Relaxed surfaces of V9Nb14Si6Cr12Te2Zr2Cs (P-6m2)

Miller indices refer to the conventional cell with roughly a = 4.9 Å, c = 36.1 Å. A slab's termination, or an adsorbate's site, needn't be the most stable one. Unless it was free, the lattice is the bulk crystal's, which may come from another functional.

A (0001) slab (24 Cr, 2 Cs, 28 Nb, 12 Si, 4 Te, 18 V and 4 Zr atoms), relaxed in r2SCAN:
92
Lattice="4.8913 0 0 0 8.4719 0 0 0 52.7694" pbc="T T F"
Cs 2.446 6.813 8.389
Zr 2.446 1.423 11.511
Zr 0 5.648 11.525
Te 0 0.008 11.589
Te 2.446 4.238 11.628
Nb 0 2.823 12.601
Nb 2.446 7.071 12.585
V 1.256 0.729 14.1
V 3.635 0.729 14.1
V 2.446 2.786 14.103
V 1.189 4.97 14.102
V 3.702 4.97 14.102
V 0 7.032 14.098
Nb 0 2.83 15.7
Nb 2.446 7.066 15.698
Si 0 0.005 16.192
Si 2.446 4.241 16.192
Nb 2.446 1.417 16.716
Nb 0 5.654 16.717
Cr 0 1.466 18.223
Cr 1.181 3.511 18.223
Cr 3.71 3.511 18.223
Cr 2.446 5.701 18.223
Cr 1.264 7.748 18.222
Cr 3.627 7.748 18.222
Nb 2.446 1.417 19.715
Nb 0 5.654 19.716
Si 0 0.005 20.239
Si 2.446 4.242 20.239
Nb 0 2.829 20.762
Nb 2.446 7.066 20.761
Cr 1.263 0.735 22.254
Cr 3.628 0.735 22.254
Cr 2.446 2.783 22.254
Cr 1.182 4.971 22.254
Cr 3.709 4.971 22.254
Cr 0 7.019 22.254
Nb 0 2.83 23.754
Nb 2.446 7.066 23.754
Si 0 0.006 24.273
Si 2.446 4.241 24.273
Nb 2.446 1.417 24.782
Nb 0 5.653 24.782
V 0 1.447 26.385
V 1.197 3.521 26.385
V 3.694 3.521 26.385
V 2.446 5.683 26.385
V 1.248 7.757 26.385
V 3.643 7.757 26.385
Nb 2.446 1.417 27.987
Nb 0 5.653 27.987
Si 0 0.006 28.496
Si 2.446 4.242 28.496
Nb 0 2.83 29.016
Nb 2.446 7.066 29.016
Cr 1.263 0.735 30.515
Cr 3.628 0.735 30.515
Cr 2.446 2.783 30.515
Cr 1.182 4.971 30.515
Cr 3.709 4.971 30.515
Cr 0 7.019 30.515
Nb 0 2.83 32.008
Nb 2.446 7.065 32.008
Si 0 0.006 32.53
Si 2.446 4.241 32.531
Nb 2.446 1.418 33.054
Nb 0 5.653 33.055
Cr 0 1.465 34.547
Cr 1.181 3.512 34.547
Cr 3.71 3.512 34.547
Cr 2.446 5.702 34.546
Cr 1.264 7.747 34.546
Cr 3.627 7.747 34.546
Nb 2.446 1.418 36.052
Nb 0 5.653 36.054
Si 0 0.005 36.577
Si 2.446 4.241 36.578
Nb 0 2.83 37.071
Nb 2.446 7.066 37.069
V 1.257 0.734 38.667
V 3.634 0.734 38.667
V 2.446 2.796 38.672
V 1.19 4.965 38.669
V 3.702 4.965 38.669
V 0 7.022 38.666
Nb 0 2.835 40.184
Nb 2.446 7.059 40.168
Te 0 0.002 41.141
Zr 2.446 1.412 41.245
Te 2.446 4.244 41.18
Zr 0 5.659 41.258
Cs 0 2.577 44.381
